Relaxed structures: Pbcn CaB2O4(001) on Pm-3m BaSnO3(110)

1 cell of CaB2O4(001) on 2 of BaSnO3(110), with [010] along [001]; the film is strained by +0.4% and −3.6% in the plane and +1.0% along its normal. The learned potential PET-MAD placed the film on the substrate, for up to three pairs of terminations. DFT then relaxed up to 6 Å on each side of the interface, with the rest of the substrate held and the rest of the film rigid, and the same atoms of each slab alone.

The interface (24 B, 14 Ba, 12 Ca, 90 O and 14 Sn atoms), relaxed in r2SCAN+rVV10:
154
Lattice="4.1233 0 0 0 11.6624 0 0 0 51.84" pbc="T T F"
O 2.063 4.471 6.792
O 2.063 10.302 6.792
Ba 0.001 5.684 7.801
Ba 0.001 11.515 7.801
O 0.001 2.621 7.944
O 0.001 8.452 7.944
Sn 2.063 2.974 8.042
Sn 2.063 8.805 8.042
O 2.062 1.304 9.24
O 2.062 7.136 9.24
O 2.058 4.23 9.613
O 2.058 10.061 9.613
O 4.123 0.017 10.872
Ba 4.121 2.889 10.922
Sn 2.061 5.826 10.876
O 4.123 5.848 10.872
Ba 4.121 8.72 10.922
Sn 2.061 11.657 10.876
O 2.062 1.458 12.345
O 2.062 4.373 12.345
O 2.062 7.289 12.345
O 2.062 10.205 12.345
Ba 0 0 13.802
O 0 2.916 13.802
Sn 2.062 2.916 13.802
Ba 0 5.831 13.802
O 0 8.747 13.802
Sn 2.062 8.747 13.802
O 2.062 1.458 15.26
O 2.062 4.373 15.26
O 2.062 7.289 15.26
O 2.062 10.205 15.26
O 0 0 16.718
Sn 2.062 0 16.718
Ba 0 2.916 16.718
O 0 5.831 16.718
Sn 2.062 5.831 16.718
Ba 0 8.747 16.718
O 2.062 1.458 18.176
O 2.062 4.373 18.176
O 2.062 7.289 18.176
O 2.062 10.205 18.176
Ba 0 0 19.634
O 0 2.916 19.634
Sn 2.062 2.916 19.634
Ba 0 5.831 19.634
O 0 8.747 19.634
Sn 2.062 8.747 19.634
O 2.062 1.458 21.091
O 2.062 4.373 21.091
O 2.062 7.289 21.091
O 2.062 10.205 21.091
O 0 0.023 22.505
Ba 0.002 2.916 22.483
Sn 2.061 11.637 22.523
O 0.002 5.855 22.575
Sn 2.064 5.86 22.587
Ba 0.002 8.732 22.577
O 2.067 10.076 23.836
O 2.058 1.382 24.04
O 2.065 4.377 23.969
O 2.063 7.108 24.287
O 0.006 2.792 25.232
Sn 2.072 2.924 25.337
Ba 4.109 0.003 25.378
O 0 8.616 25.369
Sn 2.07 8.82 25.489
Ba 0.02 5.666 25.666
O 2.036 10.654 26.469
O 2.043 3.96 26.968
O 2.004 8.569 27.556
B 1.721 10.089 27.776
O 3.942 0.882 28.071
O 0.323 10.162 28.113
B 3.65 11.27 28.37
Ca 1.792 2.246 28.849
O 2.411 10.827 28.828
Ca 3.801 8.148 29.041
O 0.112 5.659 29.155
B 3.515 4.502 29.546
B 1.429 5.871 29.631
O 3.969 3.27 29.719
O 2.166 4.719 29.765
O 1.799 7.113 29.926
O 1.753 1.264 30.938
O 3.83 9.125 31.088
B 2.181 0.038 31.221
B 0.13 10.364 31.321
O 3.549 11.546 31.405
O 1.481 10.548 31.551
Ca 3.987 2.274 31.94
Ca 1.9 8.12 32.054
O 3.593 4.694 32.553
B 2.227 4.511 32.732
O 1.533 5.707 32.7
B 0.161 5.873 32.77
O 1.797 3.273 32.921
O 3.84 7.105 32.974
O 4.003 1.295 34.097
O 1.943 9.142 34.097
B 3.569 0.066 34.314
B 1.507 10.371 34.314
O 0.141 10.546 34.464
O 2.203 11.553 34.454
Ca 1.791 2.303 35.069
Ca 3.856 8.133 35.076
O 2.203 4.714 35.687
O 0.145 5.721 35.688
B 3.57 4.54 35.83
B 1.51 5.897 35.834
O 4.003 3.311 36.047
O 1.941 7.128 36.049
O 1.782 1.295 37.175
O 3.846 9.138 37.183
B 2.219 0.067 37.394
B 0.157 10.368 37.397
O 1.523 10.548 37.538
O 3.585 11.551 37.538
Ca 3.994 2.302 38.152
Ca 1.932 8.133 38.157
O 3.583 4.714 38.775
O 1.52 5.72 38.765
B 2.216 4.538 38.912
B 0.154 5.897 38.914
O 1.784 3.307 39.126
O 3.846 7.127 39.133
O 4.003 1.295 40.26
O 1.943 9.142 40.26
B 3.559 0.062 40.424
B 1.498 10.375 40.425
O 0.13 10.54 40.54
O 2.191 11.56 40.524
Ca 1.802 2.267 41.232
Ca 3.865 8.168 41.239
O 2.204 4.714 41.833
O 0.142 5.721 41.84
B 3.568 4.539 41.978
B 1.507 5.896 41.98
O 4.001 3.305 42.195
O 1.939 7.13 42.197
O 1.756 1.154 43.275
O 3.82 9.27 43.288
B 2.204 0.019 43.78
B 0.142 10.408 43.785
O 1.495 10.526 44.095
O 3.556 11.565 44.091
Ca 4.061 2.378 44.273
Ca 1.998 8.048 44.28
O 3.697 4.714 45.034
O 1.635 5.708 45.018
O 1.915 3.249 45.058
B 2.324 4.506 45.067
B 0.262 5.918 45.07
O 3.975 7.174 45.071

The strained slab of Pbcn CaB2O4(001) alone (24 B, 12 Ca and 48 O atoms), relaxed in r2SCAN+rVV10:
84
Lattice="4.1233 0 0 0 11.6624 0 0 0 30.24" pbc="T T F"
B 3.452 0.089 6.671
O 3.863 1.345 6.668
O 1.801 9.084 6.663
B 1.39 10.34 6.67
O 0.016 10.548 6.725
O 2.077 11.544 6.7
Ca 1.713 2.216 7.452
Ca 3.774 8.212 7.453
O 2.232 4.692 7.621
O 0.171 5.735 7.62
B 3.586 4.581 7.941
B 1.524 5.847 7.94
O 4.036 3.453 8.461
O 1.974 6.975 8.459
O 1.765 1.288 9.524
O 3.825 9.133 9.529
B 2.199 0.058 9.762
B 0.137 10.364 9.763
O 1.503 10.536 9.909
O 3.564 11.547 9.917
Ca 3.973 2.331 10.507
Ca 1.912 8.091 10.51
O 3.594 4.703 11.236
O 1.532 5.719 11.228
B 2.224 4.529 11.327
B 0.163 5.894 11.329
O 1.788 3.286 11.467
O 3.85 7.136 11.473
O 3.987 1.289 12.607
O 1.927 9.136 12.607
B 3.553 0.06 12.823
B 1.491 10.365 12.824
O 0.125 10.541 12.974
O 2.187 11.547 12.964
Ca 1.775 2.298 13.579
Ca 3.84 8.128 13.586
O 2.188 4.708 14.197
O 0.129 5.716 14.198
B 3.555 4.535 14.34
B 1.495 5.892 14.344
O 3.987 3.305 14.557
O 1.925 7.123 14.559
O 1.767 1.29 15.685
O 3.83 9.132 15.693
B 2.203 0.061 15.904
B 0.141 10.363 15.906
O 1.507 10.542 16.048
O 3.569 11.545 16.048
Ca 3.978 2.296 16.662
Ca 1.916 8.127 16.667
O 3.567 4.708 17.284
O 1.504 5.714 17.275
B 2.2 4.532 17.421
B 0.139 5.892 17.424
O 1.768 3.301 17.636
O 3.83 7.122 17.642
O 3.987 1.289 18.77
O 1.927 9.136 18.77
B 3.543 0.056 18.934
B 1.482 10.369 18.934
O 0.114 10.534 19.05
O 2.175 11.555 19.034
Ca 1.786 2.261 19.742
Ca 3.849 8.162 19.748
O 2.188 4.708 20.343
O 0.126 5.716 20.349
B 3.553 4.533 20.487
B 1.491 5.891 20.489
O 3.985 3.3 20.704
O 1.923 7.125 20.706
O 1.74 1.148 21.785
O 3.804 9.264 21.797
B 2.188 0.014 22.29
B 0.127 10.403 22.295
O 1.479 10.52 22.605
O 3.54 11.559 22.601
Ca 4.045 2.373 22.782
Ca 1.982 8.043 22.79
O 3.681 4.709 23.544
O 1.619 5.703 23.528
O 1.899 3.243 23.567
B 2.308 4.5 23.577
B 0.246 5.912 23.58
O 3.959 7.169 23.581
